Relaxed structures: F-43m BN(110) on F-43m ScNiBi(110)

3 cells of BN(110) on 1 of ScNiBi(110), with [1-1-2] along [1-10]; the film is strained by −0.9% and −0.9% in the plane and +0.3% along its normal. The learned potential PET-MAD placed the film on the substrate, for up to three pairs of terminations. DFT then relaxed up to 6 Å on each side of the interface, with the rest of the substrate held and the rest of the film rigid, and the same atoms of each slab alone.

The interface (33 B, 11 Bi, 33 N, 11 Ni and 11 Sc atoms), relaxed in r2SCAN+rVV10:
99
Lattice="4.3807 0 0 0 6.1952 0 0 0 50.4" pbc="T T F"
Bi 0.001 3.163 6.698
Sc 4.378 0.108 7.005
Ni 2.191 1.647 7.075
Sc 2.192 3.093 9.022
Ni 0 4.637 9.066
Bi 2.188 6.178 9.103
Sc 0 0.001 11.268
Ni 2.192 1.552 11.273
Bi 0 3.099 11.255
Bi 2.19 0 13.439
Sc 2.19 3.098 13.439
Ni 0 4.646 13.439
Sc 0 0 15.63
Ni 2.19 1.549 15.63
Bi 0 3.098 15.63
Bi 2.19 0 17.82
Sc 2.19 3.098 17.82
Ni 0 4.646 17.82
Sc 0 0 20.01
Ni 2.19 1.549 20.01
Bi 0 3.098 20.01
Bi 2.19 0 22.201
Sc 2.19 3.098 22.201
Ni 0 4.646 22.201
Sc 4.378 0.009 24.396
Ni 2.196 1.535 24.404
Bi 0.009 3.099 24.365
Sc 2.223 3.085 26.538
Ni 4.371 4.66 26.516
Bi 2.175 6.178 26.623
Bi 0.095 3.049 28.617
Sc 4.322 6.128 28.813
Ni 2.181 1.42 28.975
N 1.589 1.591 30.892
N 0.123 5.748 30.885
B 1.479 0.151 31.039
B 2.884 2.26 31.021
N 2.964 3.713 30.955
B 4.332 4.25 30.951
B 3.729 0.091 32.134
N 3.736 1.629 32.127
B 0.781 2.171 32.121
N 0.792 3.694 32.135
B 2.243 4.215 32.147
N 2.287 5.755 32.149
B 1.536 0.091 33.441
N 1.535 1.637 33.423
B 2.99 2.16 33.443
B 0.064 4.215 33.434
N 0.077 5.769 33.429
N 2.987 3.701 33.453
B 3.727 0.088 34.709
N 3.726 1.637 34.709
B 0.807 2.153 34.709
N 0.805 3.703 34.709
B 2.267 4.218 34.709
N 2.266 5.768 34.709
B 1.537 0.088 35.99
N 1.536 1.637 35.99
B 2.997 2.153 35.99
N 2.996 3.703 35.99
B 0.076 4.218 35.99
N 0.075 5.768 35.99
B 3.727 0.088 37.271
N 3.726 1.637 37.271
B 0.807 2.153 37.271
N 0.805 3.703 37.271
B 2.267 4.218 37.271
N 2.266 5.768 37.271
B 1.537 0.088 38.551
N 1.536 1.637 38.552
B 2.997 2.153 38.551
N 2.996 3.703 38.552
B 0.076 4.218 38.551
N 0.075 5.768 38.552
B 3.727 0.088 39.832
N 3.726 1.637 39.832
B 0.807 2.153 39.832
N 0.805 3.703 39.832
B 2.267 4.218 39.832
N 2.266 5.768 39.832
B 1.534 0.09 41.086
N 1.535 1.638 41.104
B 2.995 2.155 41.086
N 2.995 3.704 41.104
B 0.074 4.22 41.086
N 0.074 5.769 41.104
B 3.724 0.091 42.427
N 3.741 1.628 42.409
B 0.804 2.156 42.427
N 0.821 3.693 42.409
B 2.264 4.221 42.427
N 2.281 5.758 42.409
B 1.382 0.198 43.443
B 2.842 2.263 43.443
B 4.302 4.328 43.443
N 1.576 1.61 43.668
N 3.036 3.676 43.668
N 0.115 5.741 43.668

The strained slab of F-43m BN(110) alone (33 B and 33 N atoms), relaxed in r2SCAN+rVV10:
66
Lattice="4.3807 0 0 0 6.1952 0 0 0 25.92" pbc="T T F"
N 1.356 1.354 6.558
N 2.816 3.419 6.559
N 4.277 5.484 6.559
B 2.629 2.003 6.776
B 4.089 4.068 6.776
B 1.169 6.133 6.776
N 3.519 1.373 7.818
B 0.58 1.903 7.791
N 0.599 3.438 7.818
B 2.04 3.967 7.792
N 2.059 5.503 7.817
B 3.501 6.033 7.792
N 1.315 1.383 9.124
B 2.773 1.901 9.137
N 2.775 3.448 9.125
B 4.234 3.965 9.137
N 4.235 5.513 9.125
B 1.313 6.031 9.137
N 3.508 1.381 10.399
B 0.589 1.896 10.399
N 0.588 3.446 10.399
B 2.049 3.961 10.399
N 2.048 5.511 10.399
B 3.509 6.027 10.399
N 1.318 1.381 11.68
B 2.779 1.896 11.68
N 2.778 3.446 11.68
B 4.239 3.961 11.68
N 4.239 5.511 11.68
B 1.319 6.027 11.68
N 3.508 1.381 12.961
B 0.589 1.896 12.961
N 0.588 3.446 12.961
B 2.049 3.961 12.961
N 2.048 5.511 12.961
B 3.509 6.027 12.961
N 1.318 1.381 14.242
B 2.779 1.896 14.241
N 2.778 3.446 14.242
B 4.239 3.961 14.241
N 4.239 5.511 14.242
B 1.319 6.027 14.241
N 3.508 1.381 15.522
B 0.589 1.896 15.522
N 0.588 3.446 15.522
B 2.049 3.961 15.522
N 2.048 5.511 15.522
B 3.509 6.027 15.522
N 1.317 1.382 16.794
B 2.777 1.898 16.776
N 2.777 3.447 16.794
B 4.237 3.963 16.776
N 4.237 5.512 16.794
B 1.317 6.028 16.776
N 3.524 1.371 18.099
B 0.586 1.9 18.117
N 0.604 3.436 18.099
B 2.046 3.965 18.117
N 2.064 5.501 18.099
B 3.506 6.03 18.117
B 2.625 2.006 19.133
B 4.085 4.071 19.133
B 1.164 6.136 19.133
N 1.358 1.354 19.358
N 2.818 3.419 19.358
N 4.279 5.484 19.358
